Relaxed structures from a DFT study of gaseous Mo(PhEt)(CO)2; name: dicarbonyl(ethylbenzene)molybdenum

They can include metastable forms and fragments. An ion may have rearranged or come apart. Learned potentials proposed many of the starting structures.

The neutral form of Mo(PhEt)(CO)2 (10 C, 10 H, 1 Mo and 2 O atoms, singlet), relaxed in ωB97X-D3(BJ):
23
pbc="F F F"
Mo 0.211 1.414 -0.948
C 0.744 -2.504 1.718
C 1.271 -1.402 0.793
C 0.215 -0.359 0.512
C -0.721 -0.557 -0.554
C -1.739 0.408 -0.81
C -1.868 1.557 0.039
C -0.899 1.791 1.028
C 0.147 0.831 1.271
H 0.427 -2.088 2.687
H 1.521 -3.261 1.909
H -0.125 -3.013 1.272
H 2.149 -0.913 1.244
H 1.609 -1.838 -0.16
H -0.654 -1.454 -1.172
H -2.451 0.241 -1.62
H -2.655 2.291 -0.144
H -0.938 2.707 1.621
H 0.885 1.016 2.054
C -0.421 2.173 -2.671
O -0.876 2.548 -3.662
C 1.68 0.52 -1.934
O 2.486 -0.107 -2.472

The cation of Mo(PhEt)(CO)2 (10 C, 10 H, 1 Mo and 2 O atoms, charge +1, doublet), relaxed in ωB97X-D3(BJ):
23
pbc="F F F"
Mo -1.194 -0.572 1.247
C 2.578 0.824 -1.383
C 1.938 0.061 -0.216
C 0.456 0.323 -0.157
C -0.453 -0.512 -0.871
C -1.842 -0.175 -0.932
C -2.344 0.915 -0.202
C -1.47 1.634 0.655
C -0.068 1.381 0.622
H 2.142 0.518 -2.347
H 3.658 0.621 -1.42
H 2.439 1.91 -1.274
H 2.11 -1.021 -0.331
H 2.401 0.364 0.736
H -0.069 -1.352 -1.453
H -2.519 -0.785 -1.534
H -3.411 1.151 -0.226
H -1.86 2.441 1.28
H 0.608 1.988 1.228
C -2.062 -2.404 1.08
O -2.529 -3.426 0.914
C 0.305 -1.646 2.089
O 1.187 -2.237 2.496

The anion of Mo(PhEt)(CO)2 (10 C, 10 H, 1 Mo and 2 O atoms, charge -1, doublet), relaxed in ωB97X-D3(BJ):
23
pbc="F F F"
Mo -1.126 -0.617 -0.623
C 2.412 -0.658 0.967
C 1.972 0.524 0.104
C 0.477 0.749 0.04
C -0.389 0.476 1.153
C -1.786 0.789 1.062
C -2.356 1.268 -0.144
C -1.499 1.544 -1.263
C -0.096 1.358 -1.13
H 1.881 -1.569 0.653
H 3.498 -0.827 0.875
H 2.194 -0.489 2.034
H 2.328 0.363 -0.928
H 2.467 1.449 0.462
H 0.011 0.066 2.081
H -2.444 0.516 1.891
H -3.433 1.429 -0.219
H -1.914 1.938 -2.193
H 0.545 1.525 -1.999
C 0.071 -1.779 -1.658
O 0.843 -2.474 -2.206
C -1.693 -2.289 0.251
O -1.964 -3.292 0.793
